Relaxed structures: R3m GeTe(11-20) on P-3m1 TiS2(0001)

4 cells of GeTe(11-20) on 10 of TiS2(0001), with [2-201] along [1-100]; the film is strained by +0.9% and −3.7% in the plane and +0.2% along its normal. The learned potential PET-MAD placed the film on the substrate, for up to three pairs of terminations. DFT then relaxed up to 6 Å on each side of the interface, with the rest of the substrate held and the rest of the film rigid, and the same atoms of each slab alone.

The interface (44 Ge, 80 S, 44 Te and 40 Ti atoms), relaxed in r2SCAN+rVV10:
208
Lattice="0 5.9101 0 -17.0609 0 0 0 0 57.6" pbc="T T F"
S -15.357 0.979 6.912
S -11.944 0.979 6.912
S -8.532 0.979 6.912
S -5.12 0.979 6.912
S -1.708 0.979 6.912
S -13.651 3.934 6.912
S -10.238 3.934 6.912
S -6.826 3.934 6.912
S -3.414 3.934 6.912
S -0.002 3.934 6.912
Ti -15.36 2.942 8.323
Ti -11.947 2.942 8.323
Ti -8.535 2.942 8.323
Ti -5.123 2.942 8.323
Ti -1.711 2.942 8.323
Ti -13.654 5.897 8.323
Ti -10.241 5.897 8.323
Ti -6.829 5.897 8.323
Ti -3.417 5.897 8.323
Ti -0.005 5.897 8.323
S -13.65 1.965 9.727
S -10.238 1.965 9.727
S -6.826 1.965 9.727
S -3.414 1.965 9.727
S -0.002 1.965 9.727
S -15.357 4.92 9.727
S -11.944 4.92 9.727
S -8.532 4.92 9.727
S -5.12 4.92 9.727
S -1.708 4.92 9.727
S -15.355 0.985 12.638
S -11.943 0.985 12.638
S -8.53 0.985 12.638
S -5.118 0.985 12.638
S -1.706 0.985 12.638
S -13.649 3.94 12.638
S -10.236 3.94 12.638
S -6.824 3.94 12.638
S -3.412 3.94 12.638
S 0 3.94 12.638
Ti -13.649 0 14.044
Ti -10.236 0 14.044
Ti -6.824 0 14.044
Ti -3.412 0 14.044
Ti 0 0 14.044
Ti -15.355 2.955 14.044
Ti -11.943 2.955 14.044
Ti -8.53 2.955 14.044
Ti -5.118 2.955 14.044
Ti -1.706 2.955 14.044
S -13.649 1.97 15.451
S -10.236 1.97 15.451
S -6.824 1.97 15.451
S -3.412 1.97 15.451
S 0 1.97 15.451
S -15.355 4.925 15.451
S -11.943 4.925 15.451
S -8.53 4.925 15.451
S -5.118 4.925 15.451
S -1.706 4.925 15.451
S -15.355 0.985 18.361
S -11.943 0.985 18.361
S -8.53 0.985 18.361
S -5.118 0.985 18.361
S -1.706 0.985 18.361
S -13.649 3.94 18.361
S -10.236 3.94 18.361
S -6.824 3.94 18.361
S -3.412 3.94 18.361
S 0 3.94 18.361
Ti -13.649 0 19.768
Ti -10.236 0 19.768
Ti -6.824 0 19.768
Ti -3.412 0 19.768
Ti 0 0 19.768
Ti -15.355 2.955 19.768
Ti -11.943 2.955 19.768
Ti -8.53 2.955 19.768
Ti -5.118 2.955 19.768
Ti -1.706 2.955 19.768
S -13.649 1.97 21.175
S -10.236 1.97 21.175
S -6.824 1.97 21.175
S -3.412 1.97 21.175
S 0 1.97 21.175
S -15.355 4.925 21.175
S -11.943 4.925 21.175
S -8.53 4.925 21.175
S -5.118 4.925 21.175
S -1.706 4.925 21.175
S -5.097 0.977 24.036
S -6.825 3.971 24.024
S -15.346 0.987 24.108
S -11.961 1.001 24.093
S -8.548 0.975 24.05
S -1.677 1.002 24.075
S -17.044 3.964 24.092
S -13.65 3.965 24.104
S -10.237 3.988 24.09
S -3.401 3.986 24.068
Ti -3.34 0.057 25.44
Ti -8.525 2.917 25.405
Ti -5.11 2.926 25.39
Ti -6.813 5.903 25.417
Ti -17.041 0.019 25.517
Ti -13.668 0.016 25.531
Ti -10.304 0.057 25.459
Ti -15.349 2.95 25.494
Ti -11.947 2.989 25.492
Ti -1.69 2.993 25.473
S -6.811 1.986 26.781
S -3.428 2.004 26.846
S -13.636 1.997 26.933
S -10.208 2.003 26.86
S -0.012 1.997 26.924
S -15.358 4.918 26.937
S -11.927 4.94 26.931
S -5.14 4.923 26.929
S -1.716 4.943 26.907
S -8.483 4.924 26.952
Ge -6.823 4.571 28.791
Te -2.503 0.945 29.865
Te -15.348 0.997 29.885
Te -11.12 0.966 29.883
Te -6.819 1.145 29.851
Ge -15.335 4.229 29.868
Ge -11.086 4.19 29.914
Ge -2.522 4.152 29.962
Ge -4.729 1.05 31.67
Ge -13.294 1.093 31.725
Ge -9.057 1.097 31.71
Ge -0.474 1.079 31.726
Te -13.182 3.91 31.778
Te -8.941 3.914 31.759
Te -4.619 3.919 31.793
Te -0.353 3.903 31.804
Ge -2.768 4.029 33.918
Ge -11.098 4.066 33.897
Te -15.363 0.877 34.014
Te -11.084 0.887 33.995
Te -6.816 0.877 33.978
Te -2.554 0.881 33.998
Ge -6.991 4.072 33.969
Ge -15.466 4.066 34.08
Ge -13.414 1.018 36.02
Ge -9.149 1.018 36.02
Ge -4.884 1.018 36.02
Ge -0.618 1.018 36.02
Te -13.217 3.807 36.019
Te -8.952 3.807 36.019
Te -4.687 3.807 36.019
Te -0.422 3.807 36.019
Te -15.35 0.852 38.112
Te -11.085 0.852 38.112
Te -6.82 0.852 38.112
Te -2.554 0.852 38.112
Ge -15.547 3.973 38.114
Ge -11.281 3.973 38.114
Ge -7.016 3.973 38.114
Ge -2.751 3.973 38.114
Ge -13.414 1.018 40.207
Ge -9.149 1.018 40.207
Ge -4.884 1.018 40.207
Ge -0.618 1.018 40.207
Te -13.217 3.807 40.205
Te -8.952 3.807 40.205
Te -4.687 3.807 40.205
Te -0.422 3.807 40.205
Te -15.35 0.852 42.299
Te -11.085 0.852 42.299
Te -6.82 0.852 42.299
Te -2.554 0.852 42.299
Ge -15.547 3.973 42.3
Ge -11.281 3.973 42.3
Ge -7.016 3.973 42.3
Ge -2.751 3.973 42.3
Ge -13.414 1.018 44.394
Ge -9.149 1.018 44.394
Ge -4.884 1.018 44.394
Ge -0.618 1.018 44.394
Te -13.217 3.807 44.392
Te -8.952 3.807 44.392
Te -4.687 3.807 44.392
Te -0.422 3.807 44.392
Te -15.349 0.862 46.441
Te -11.084 0.862 46.441
Te -6.818 0.862 46.441
Te -2.553 0.862 46.441
Ge -15.475 4.058 46.351
Ge -11.21 4.058 46.351
Ge -6.944 4.058 46.351
Ge -2.679 4.058 46.351
Te -13.175 3.806 48.591
Te -8.91 3.806 48.591
Te -4.645 3.806 48.591
Te -0.38 3.806 48.591
Ge -13.256 0.971 48.837
Ge -8.991 0.971 48.837
Ge -4.726 0.971 48.837
Ge -0.461 0.971 48.837
Ge -15.338 4.047 50.414
Ge -11.072 4.047 50.414
Ge -6.807 4.047 50.414
Ge -2.542 4.047 50.414
Te -15.333 0.832 50.713
Te -11.068 0.832 50.713
Te -6.802 0.832 50.713
Te -2.537 0.832 50.713

The strained slab of R3m GeTe(11-20) alone (44 Ge and 44 Te atoms), relaxed in r2SCAN+rVV10:
88
Lattice="0 5.9101 0 -17.0609 0 0 0 0 34.56" pbc="T T F"
Te -15.296 0.811 6.797
Te -11.031 0.813 6.796
Te -6.767 0.812 6.795
Te -2.502 0.812 6.797
Ge -15.291 4.061 7.065
Ge -11.026 4.062 7.064
Ge -6.761 4.061 7.063
Ge -2.497 4.061 7.065
Ge -13.227 0.966 8.673
Ge -8.961 0.964 8.673
Ge -4.699 0.963 8.673
Ge -0.432 0.965 8.673
Te -13.134 3.798 8.889
Te -8.869 3.796 8.889
Te -4.605 3.794 8.889
Te -0.339 3.797 8.889
Te -15.316 0.85 11.023
Te -11.051 0.85 11.023
Te -6.785 0.849 11.023
Te -2.52 0.849 11.023
Ge -15.443 4.06 11.142
Ge -11.178 4.06 11.142
Ge -6.912 4.06 11.142
Ge -2.647 4.059 11.142
Ge -13.391 1.015 13.094
Ge -9.125 1.015 13.094
Ge -4.86 1.015 13.094
Ge -0.595 1.015 13.094
Te -13.194 3.804 13.092
Te -8.929 3.804 13.092
Te -4.664 3.804 13.092
Te -0.398 3.804 13.092
Te -15.327 0.849 15.186
Te -11.061 0.849 15.186
Te -6.796 0.849 15.186
Te -2.531 0.849 15.186
Ge -15.523 3.97 15.187
Ge -11.258 3.97 15.187
Ge -6.993 3.97 15.187
Ge -2.728 3.97 15.187
Ge -13.391 1.015 17.281
Ge -9.126 1.015 17.281
Ge -4.86 1.015 17.281
Ge -0.595 1.015 17.281
Te -13.194 3.804 17.279
Te -8.929 3.804 17.279
Te -4.664 3.804 17.279
Te -0.398 3.804 17.279
Te -15.327 0.849 19.372
Te -11.061 0.849 19.372
Te -6.796 0.849 19.372
Te -2.531 0.849 19.372
Ge -15.523 3.97 19.374
Ge -11.258 3.97 19.374
Ge -6.993 3.97 19.374
Ge -2.728 3.97 19.374
Ge -13.391 1.015 21.467
Ge -9.126 1.015 21.467
Ge -4.86 1.015 21.467
Ge -0.595 1.015 21.467
Te -13.194 3.804 21.466
Te -8.929 3.804 21.466
Te -4.664 3.804 21.466
Te -0.398 3.804 21.466
Ge -15.452 4.054 23.425
Ge -11.186 4.054 23.425
Ge -6.921 4.054 23.425
Ge -2.656 4.054 23.425
Te -15.325 0.859 23.514
Te -11.06 0.859 23.514
Te -6.795 0.859 23.514
Te -2.53 0.859 23.514
Te -13.152 3.803 25.665
Te -8.887 3.803 25.665
Te -4.622 3.803 25.665
Te -0.356 3.803 25.665
Ge -13.233 0.968 25.91
Ge -8.968 0.968 25.91
Ge -4.703 0.968 25.91
Ge -0.437 0.968 25.91
Ge -15.314 4.044 27.487
Ge -11.049 4.044 27.487
Ge -6.784 4.044 27.487
Ge -2.519 4.044 27.487
Te -15.309 0.829 27.787
Te -11.044 0.829 27.787
Te -6.779 0.829 27.787
Te -2.514 0.829 27.787
